Relaxed structures: Cs2PdS2

In Cs2PdS2, every S atom was replaced by Se or Te. Each began in the structure of Cs2PdS2, and the atoms and the lattice relaxed within its symmetry.

Cs2PdS2 (Immm), relaxed in PBEsol (Quantum ESPRESSO):
{"group": "Immm", "cell": {"a": 3.695, "b": 7.355, "c": 10.261}, "sites": [["Cs", "4i", 0, 0, 0.3105], ["Pd", "2b", 0, 0.5, 0.5], ["S", "4g", 0, 0.2032, 0]]}

Cs2PdS2 (Immm), relaxed in MS1 (VASP):
{"group": "Immm", "cell": {"a": 3.723, "b": 7.652, "c": 10.555}, "sites": [["Cs", "4i", 0, 0, 0.3104], ["Pd", "2b", 0, 0.5, 0.5], ["S", "4g", 0, 0.1983, 0]]}

Cs2PdSe2 (Immm), relaxed in PBEsol (Quantum ESPRESSO):
{"group": "Immm", "cell": {"a": 3.843, "b": 7.672, "c": 10.54}, "sites": [["Cs", "4i", 0, 0, 0.3071], ["Pd", "2b", 0, 0.5, 0.5], ["Se", "4g", 0, 0.2064, 0]]}

Cs2PdSe2 (Immm), relaxed in MS1 (VASP):
{"group": "Immm", "cell": {"a": 3.869, "b": 7.975, "c": 10.845}, "sites": [["Cs", "4i", 0, 0, 0.3073], ["Pd", "2b", 0, 0.5, 0.5], ["Se", "4g", 0, 0.2, 0]]}

Cs2PdTe2 (Immm), relaxed in PBEsol (Quantum ESPRESSO):
{"group": "Immm", "cell": {"a": 4.086, "b": 8.182, "c": 11.11}, "sites": [["Cs", "4i", 0, 0, 0.3036], ["Pd", "2b", 0, 0.5, 0.5], ["Te", "4g", 0, 0.2084, 0]]}

Cs2PdTe2 (Immm), relaxed in MS1 (VASP):
{"group": "Immm", "cell": {"a": 4.095, "b": 8.481, "c": 11.444}, "sites": [["Cs", "4i", 0, 0, 0.3047], ["Pd", "2b", 0, 0.5, 0.5], ["Te", "4g", 0, 0.1994, 0]]}

Cs2PdSe2 (Immm), held on the lattice of Cs2PdS2, relaxed in HSE06 (VASP):
{"group": "Immm", "cell": {"a": 3.707, "b": 7.578, "c": 10.461}, "sites": [["Cs", "4i", 0, 0, 0.3044], ["Pd", "2b", 0, 0.5, 0.5], ["Se", "4g", 0, 0.2137, 0]]}

Cs2PdSe2 (Immm), held on the lattice of Cs2PdS2, relaxed in PBEsol (Quantum ESPRESSO):
{"group": "Immm", "cell": {"a": 3.695, "b": 7.355, "c": 10.26}, "sites": [["Cs", "4i", 0, 0, 0.3026], ["Pd", "2b", 0, 0.5, 0.5], ["Se", "4g", 0, 0.2187, 0]]}

Cs2PdSe2 (Immm), held on the lattice of Cs2PdS2, relaxed in MS1 (VASP):
{"group": "Immm", "cell": {"a": 3.723, "b": 7.652, "c": 10.555}, "sites": [["Cs", "4i", 0, 0, 0.3044], ["Pd", "2b", 0, 0.5, 0.5], ["Se", "4g", 0, 0.2108, 0]]}
